Relaxed surfaces of ZnW2S7 (C2)

Miller indices refer to the conventional cell with roughly a = 12.2 Å, b = 5.2 Å, c = 8.5 Å, beta = 100.0°. A slab's termination, or an adsorbate's site, needn't be the most stable one. Unless it was free, the lattice is the bulk crystal's, which may come from another functional.

A (100) slab (21 S, 6 W and 3 Zn atoms), relaxed in r2SCAN+rVV10:
30
Lattice="5.2587 0 0 0 8.2449 0 0 0 31.074" pbc="T T F"
S 3.831 5.072 7.445
S 1.291 7.311 8.053
S 3.834 1.608 8.972
W 2.588 5.791 8.991
S 1.223 4.115 9.795
Zn 0.09 8.231 9.799
W 2.601 2.448 10.587
S 3.818 6.619 10.612
S 1.307 0.929 11.526
S 3.83 3.162 12.153
S 1.196 5.833 13.168
S 3.935 8.074 13.803
S 1.204 2.388 14.728
W 5.227 6.548 14.735
Zn 2.724 0.763 15.537
S 3.848 4.886 15.537
W 5.227 3.223 16.339
S 1.204 7.384 16.346
S 3.935 1.697 17.271
S 1.196 3.939 17.906
S 3.83 6.609 18.921
S 1.307 0.598 19.548
S 3.818 3.152 20.462
W 2.601 7.323 20.487
Zn 0.09 1.54 21.275
S 1.223 5.656 21.279
W 2.588 3.98 22.083
S 3.834 8.163 22.102
S 1.291 2.461 23.021
S 3.831 4.7 23.629

A (31-1) slab (28 S, 8 W and 4 Zn atoms), relaxed in r2SCAN+rVV10 with the first 12 atoms held:
40
Lattice="9.7792 0 0 4.8851 8.5133 0 0 0 26.8484" pbc="T T F"
Zn 2.879 3.309 11.308
W 6.295 4.436 11.252
S 9.16 1.995 13.33
S 6.255 4.431 13.446
S 7.142 8.118 13.402
S 9.791 5.633 13.465
S 13.3 6.803 13.455
S 5.498 0.713 13.559
S 2.742 3.24 13.615
W 11.932 5.273 14.234
Zn 5.707 6.558 14.324
W 9.123 7.686 14.268
S 7.839 0.063 7.169
S 1.541 1.489 7.235
S 4.796 2.589 7.541
S 9.05 7.536 7.472
S 11.663 5.196 7.553
W 3.488 1.083 8.229
W 11.248 7.191 8.155
Zn 9.649 0.521 8.405
S 11.346 7.286 10.278
S 3.375 1.149 10.42
S 10.466 3.557 10.42
S 4.32 4.858 10.366
S 6.948 2.372 10.457
S 9.69 0.009 10.604
S 7.567 5.976 10.561
W 9.094 2.045 11.224
S 5.163 2.899 16.219
S 12.004 5.251 16.344
S 9.082 7.533 16.447
S 7.869 0.599 16.469
S 5.579 6.607 16.665
S 1.636 1.638 16.949
Zn 3.862 1.188 17.269
W 0.114 0.082 17.419
W 6.548 2.08 17.702
S 7.736 3.624 18.529
S 5.28 1.083 19.204
S 4.826 8.372 19.509

A (11-1) slab (21 S, 6 W and 3 Zn atoms), relaxed in r2SCAN+rVV10 with the first 12 atoms held:
30
Lattice="6.4058 0 0 -3.1408 9.2611 0 0 0 27.8835" pbc="T T F"
S 0.165 7.305 11.603
S 1.12 1.013 12.048
S -0.995 4.03 12.662
W -1.025 6.28 13.15
S 3.318 7.024 13.235
S 4.19 0.818 13.843
Zn 6.367 0.041 13.868
W 4.317 2.953 14.379
S 2.312 3.604 14.53
S -0.025 6.678 14.969
S 1.147 0.298 15.835
S -1.039 3.267 16.281
S 2.388 4.926 7.261
S 1.255 1.836 8.45
S -0.854 5.004 8.67
W 1.206 4.137 8.833
S 3.184 7.907 9.47
Zn -1.365 6.729 10.003
W 0.105 0.765 10.113
S 4.53 1.49 10.25
S 2.151 4.59 10.693
S 3.176 6.355 16.984
W 3.355 8.582 17.517
S 4.495 0.209 17.916
S 1.873 3.181 18.029
Zn 4.156 2.474 18.1
W 2.912 4.942 18.828
S -1.795 8.858 19.191
S 4.811 4.194 19.661
S 1.729 5.907 20.291

A (100) slab (28 S, 8 W and 4 Zn atoms), relaxed in r2SCAN+rVV10 with the first 16 atoms held:
40
Lattice="5.2587 0 0 0 8.2449 0 0 0 36.8652" pbc="T T F"
S 1.201 2.385 14.733
W 5.226 6.552 14.729
Zn 2.725 0.763 15.537
S 3.856 4.886 15.537
W 5.226 3.22 16.345
S 1.201 7.386 16.341
S 3.932 1.696 17.274
S 1.191 3.934 17.913
S 3.82 6.6 18.952
S 1.302 0.594 19.591
S 3.831 3.148 20.524
W 2.596 7.315 20.52
Zn 0.095 1.526 21.328
S 1.227 5.649 21.328
W 2.596 3.983 22.136
S 3.831 8.149 22.132
S 3.833 5.068 7.446
S 1.288 7.302 8.051
S 3.832 1.601 8.966
W 2.587 5.785 8.99
S 1.222 4.11 9.793
Zn 0.088 8.224 9.798
W 2.601 2.443 10.582
S 3.811 6.618 10.613
S 1.306 0.925 11.523
S 3.831 3.157 12.147
S 1.194 5.835 13.163
S 3.933 8.078 13.799
S 1.303 2.456 23.066
S 3.824 4.699 23.703
S 1.202 7.378 24.719
S 3.936 1.364 25.343
S 1.182 3.917 26.252
W 5.23 8.092 26.283
Zn 2.718 2.31 27.067
S 3.851 6.425 27.072
S 1.202 0.688 27.899
W 5.216 4.749 27.875
S 3.918 3.232 28.814
S 1.204 5.466 29.419
